Relaxed crystal structures

Li2Ag2TiS4 (I-42m), relaxed in HSE06:
{"group": "I-42m", "cell": {"a": 5.957, "c": 10.833}, "sites": [["Li", "4e", 0, 0, 0.2863], ["Ag", "4c", 0, 0.5, 0], ["Ti", "2a", 0, 0, 0], ["S", "8i", 0.2136, 0.2136, 0.1292]]}

Li3CuS2 (I-42d), relaxed in HSE06:
{"group": "I-42d", "cell": {"a": 5.616, "c": 11.244}, "sites": [["Cu", "4a", 0, 0, 0], ["Li", "4b", 0, 0, 0.5], ["Li", "8c", 0, 0, 0.2468], ["S", "8d", 0.2476, 0.25, 0.125]]}

Li5CuS3 (Imm2), relaxed in HSE06:
{"group": "Imm2", "cell": {"a": 3.985, "b": 11.961, "c": 5.632}, "sites": [["Cu", "2b", 0, 0.5, 0.75], ["Li", "2b", 0, 0.5, 0.2491], ["Li", "4d", 0, 0.1626, 0.2535], ["Li", "4d", 0, 0.1676, 0.7519], ["S", "2a", 0, 0, 0.0037], ["S", "4d", 0, 0.3344, 0.0008]]}

Li5AlS4 (Pm), relaxed in HSE06:
{"group": "Pm", "cell": {"a": 6.977, "b": 3.808, "c": 6.313, "beta": 88.05}, "sites": [["Al", "1a", 0.333, 0, 0.625], ["Li", "1b", 0.8146, 0.5, 0.6302], ["Li", "1a", 0.6694, 0, 0.355], ["Li", "1b", 0.1496, 0.5, 0.3422], ["Li", "1a", 0.9868, 0, 0.0741], ["Li", "1b", 0.5421, 0.5, 0.0284], ["S", "1a", 0.3352, 0, 0.2687], ["S", "1b", 0.8345, 0.5, 0.2401], ["S", "1a", 0.6249, 0, 0.7525], ["S", "1b", 0.1657, 0.5, 0.738]]}

Li5CuS3 (Amm2), relaxed in HSE06:
{"group": "Amm2", "cell": {"a": 3.709, "b": 10.946, "c": 6.178}, "sites": [["Cu", "2a", 0, 0, 0.257], ["Li", "4d", 0, 0.1293, 0.8767], ["Li", "2b", 0.5, 0, 0.5767], ["Li", "4e", 0.5, 0.3015, 0.7188], ["S", "4d", 0, 0.3343, -0.0019], ["S", "2b", 0.5, 0, 0.002]]}

Li5CuS3 (P3m1), relaxed in HSE06:
{"group": "P3m1", "cell": {"a": 3.986, "c": 9.754}, "sites": [["Cu", "1a", 0, 0, 0.258], ["Li", "1a", 0, 0, 0.758], ["Li", "1c", "2/3", "1/3", 0.591], ["Li", "1c", "2/3", "1/3", 0.0953], ["Li", "1b", "1/3", "2/3", 0.9274], ["Li", "1b", "1/3", "2/3", 0.4204], ["S", "1a", 0, 0, 0.0105], ["S", "1c", "2/3", "1/3", 0.3398], ["S", "1b", "1/3", "2/3", 0.6741]]}
